Relaxed structures: Pnnm InS(100) on R-3m RbTmO2(10-14)

2 cells of InS(100) on 3 of RbTmO2(10-14), with [001] along [20-2-1]; the film is strained by −4.4% and −4.6% in the plane and +8.2% along its normal. The learned potential PET-MAD placed the film on the substrate, for up to three pairs of terminations. DFT then relaxed up to 6 Å on each side of the interface, with the rest of the substrate held and the rest of the film rigid, and the same atoms of each slab alone.

The interface (40 In, 48 O, 24 Rb, 40 S and 24 Tm atoms), relaxed in r2SCAN+rVV10:
176
Lattice="0 7.5617 0 -10.2098 0 0 0 0 61.44" pbc="T T F"
Rb -8.501 4.292 6.512
Rb -5.098 4.292 6.512
Rb -1.694 4.292 6.512
O -6.809 6.624 6.827
O -3.406 6.624 6.827
O -0.003 6.624 6.827
Tm -8.509 0.462 7.102
Tm -5.106 0.462 7.102
Tm -1.703 0.462 7.102
O -6.808 2.032 7.21
O -3.405 2.032 7.21
O -0.001 2.032 7.21
O -8.509 0.632 9.287
O -5.105 0.632 9.287
O -1.702 0.632 9.287
Tm -6.807 2.183 9.494
Tm -3.404 2.183 9.494
Tm -0.001 2.183 9.494
Rb -10.207 5.848 9.495
Rb -6.804 5.848 9.495
Rb -3.401 5.848 9.495
O -8.509 3.636 9.782
O -5.106 3.636 9.782
O -1.703 3.636 9.782
O -6.806 2.214 11.848
O -3.403 2.214 11.848
O 0 2.214 11.848
Tm -8.508 3.684 12.104
Tm -5.105 3.684 12.104
Tm -1.702 3.684 12.104
Rb -8.508 7.465 12.104
Rb -5.105 7.465 12.104
Rb -1.702 7.465 12.104
O -6.806 5.154 12.359
O -3.403 5.154 12.359
O 0 5.154 12.359
O -8.508 3.746 14.366
O -5.105 3.746 14.366
O -1.702 3.746 14.366
Rb -6.806 1.435 14.622
Rb -3.403 1.435 14.622
Rb 0 1.435 14.622
Tm -6.806 5.216 14.622
Tm -3.403 5.216 14.622
Tm 0 5.216 14.622
O -8.508 6.686 14.877
O -5.105 6.686 14.877
O -1.702 6.686 14.877
O -6.806 5.277 16.884
O -3.403 5.277 16.884
O 0 5.277 16.884
Rb -8.508 2.967 17.14
Rb -5.105 2.967 17.14
Rb -1.702 2.967 17.14
Tm -8.508 6.748 17.14
Tm -5.105 6.748 17.14
Tm -1.702 6.748 17.14
O -6.806 0.656 17.395
O -3.403 0.656 17.395
O 0 0.656 17.395
O -8.508 6.809 19.402
O -5.105 6.809 19.402
O -1.702 6.809 19.402
Tm -6.806 0.718 19.658
Tm -3.403 0.718 19.658
Tm 0 0.718 19.658
Rb -6.806 4.498 19.658
Rb -3.403 4.498 19.658
Rb 0 4.498 19.658
O -8.508 2.188 19.913
O -5.105 2.188 19.913
O -1.702 2.188 19.913
O -6.808 0.777 21.924
O -3.408 0.78 21.922
O -0.005 0.78 21.918
Tm -8.515 2.198 22.184
Tm -5.109 2.207 22.179
Tm -1.704 2.211 22.179
Rb -8.518 6.1 22.213
Rb -5.114 6.087 22.193
Rb -1.697 6.088 22.191
O -10.207 3.708 22.424
O -6.814 3.712 22.407
O -3.413 3.71 22.424
O -8.507 2.332 24.434
O -5.123 2.338 24.428
O -1.707 2.332 24.404
Tm -6.815 3.848 24.525
Tm -3.41 3.84 24.562
Tm -0.007 3.837 24.557
O -8.515 5.204 24.822
O -5.117 5.203 24.811
O -1.706 5.209 24.776
Rb -3.442 0.067 24.919
Rb -6.826 0.055 25.135
Rb -0.02 0.059 25.116
S -1.845 3.497 27.524
S -2.014 7.324 27.781
In -1.863 5.329 29.084
In -1.875 1.714 29.162
S -9.82 1.61 30.364
S -9.838 5.364 30.35
In -3.958 5.44 31.015
In -3.956 1.726 31.078
S -5.547 3.581 31.633
S -5.446 7.35 31.685
In -9.753 3.49 31.985
In -9.752 7.26 31.952
S -1.947 3.465 32.922
S -1.928 7.246 32.904
In -7.362 3.51 33.391
In -7.347 7.281 33.356
In -2.14 1.567 34.604
In -2.143 5.364 34.601
S -6.828 1.606 34.956
S -6.832 5.401 34.968
S -9.984 1.583 35.362
S -9.988 5.365 35.363
In -4.549 1.589 35.944
In -4.549 5.37 35.944
In -9.652 3.474 37.024
In -9.652 7.255 37.024
S -4.884 3.476 37.594
S -4.884 7.256 37.594
S -1.81 3.488 37.803
S -1.81 7.269 37.803
In -7.249 3.487 38.375
In -7.249 7.268 38.375
In -2.146 1.595 39.453
In -2.146 5.376 39.453
S -6.916 1.598 40.024
S -6.916 5.379 40.024
S -9.988 1.582 40.231
S -9.988 5.363 40.231
In -4.549 1.589 40.802
In -4.549 5.37 40.802
In -9.652 3.474 41.882
In -9.652 7.255 41.882
S -4.884 3.476 42.452
S -4.884 7.256 42.452
S -1.81 3.488 42.661
S -1.81 7.269 42.661
In -7.249 3.487 43.233
In -7.249 7.268 43.233
In -2.146 1.595 44.311
In -2.146 5.376 44.311
S -6.916 1.598 44.882
S -6.916 5.379 44.882
S -9.988 1.582 45.089
S -9.988 5.363 45.089
In -4.549 1.589 45.66
In -4.549 5.37 45.66
In -9.652 3.474 46.74
In -9.652 7.255 46.74
S -4.884 3.476 47.31
S -4.884 7.256 47.31
S -1.81 3.488 47.519
S -1.81 7.269 47.519
In -7.243 3.473 48.064
In -7.243 7.254 48.064
In -2.303 1.599 49.133
In -2.303 5.38 49.133
S -6.996 1.583 49.733
S -6.996 5.364 49.733
S -0.223 1.632 50.562
S -0.223 5.413 50.562
In -4.603 1.584 50.681
In -4.603 5.365 50.681
In -9.039 3.526 51.468
In -9.039 7.307 51.468
S -4.746 3.476 52.282
S -4.746 7.257 52.282
In -7.036 3.488 53.488
In -7.036 7.268 53.488
S -7.195 1.599 54.931
S -7.195 5.38 54.931

The strained slab of Pnnm InS(100) alone (40 In and 40 S atoms), relaxed in r2SCAN+rVV10:
80
Lattice="0 7.5617 0 -10.2098 0 0 0 0 40.32" pbc="T T F"
S -1.957 7.233 6.544
S -2.216 3.452 6.592
In -1.901 1.557 8
In -1.892 5.348 7.997
S -9.835 1.575 9.218
S -9.829 5.363 9.218
In -3.947 1.448 9.986
In -3.94 5.345 9.988
S -5.627 7.182 10.477
In -9.635 3.47 10.802
In -9.758 7.251 10.825
S -5.025 3.404 11.224
S -1.767 3.48 11.799
S -1.963 7.259 11.79
In -7.289 3.449 12.279
In -7.387 7.232 12.287
In -2.13 1.612 13.456
In -2.128 5.347 13.459
S -6.849 1.543 13.902
S -6.847 5.358 13.899
S -9.978 1.575 14.242
S -9.976 5.365 14.242
In -4.535 1.581 14.803
In -4.535 5.362 14.803
In -9.638 3.466 15.884
In -9.638 7.247 15.884
S -4.87 3.467 16.454
S -4.87 7.248 16.454
S -1.796 3.48 16.662
S -1.796 7.261 16.662
In -7.235 3.479 17.234
In -7.235 7.26 17.234
In -2.132 1.587 18.312
In -2.132 5.368 18.312
S -6.902 1.59 18.884
S -6.902 5.371 18.884
S -9.974 1.574 19.09
S -9.974 5.355 19.09
In -4.535 1.581 19.661
In -4.535 5.362 19.661
In -9.638 3.466 20.742
In -9.638 7.247 20.742
S -4.87 3.467 21.312
S -4.87 7.248 21.312
S -1.796 3.48 21.52
S -1.796 7.261 21.52
In -7.235 3.479 22.092
In -7.235 7.26 22.092
In -2.132 1.587 23.17
In -2.132 5.368 23.17
S -6.902 1.59 23.742
S -6.902 5.371 23.742
S -9.974 1.574 23.948
S -9.974 5.355 23.948
In -4.535 1.581 24.519
In -4.535 5.362 24.519
In -9.638 3.466 25.6
In -9.638 7.247 25.6
S -4.87 3.467 26.17
S -4.87 7.248 26.17
S -1.796 3.48 26.378
S -1.796 7.261 26.378
In -7.229 3.465 26.924
In -7.229 7.246 26.924
In -2.288 1.591 27.992
In -2.288 5.372 27.992
S -6.981 1.575 28.592
S -6.981 5.356 28.592
S -0.209 1.624 29.421
S -0.209 5.404 29.421
In -4.588 1.576 29.54
In -4.588 5.357 29.54
In -9.025 3.518 30.327
In -9.025 7.299 30.327
S -4.732 3.468 31.141
S -4.732 7.249 31.141
In -7.021 3.479 32.347
In -7.021 7.26 32.347
S -7.181 1.591 33.79
S -7.181 5.372 33.79
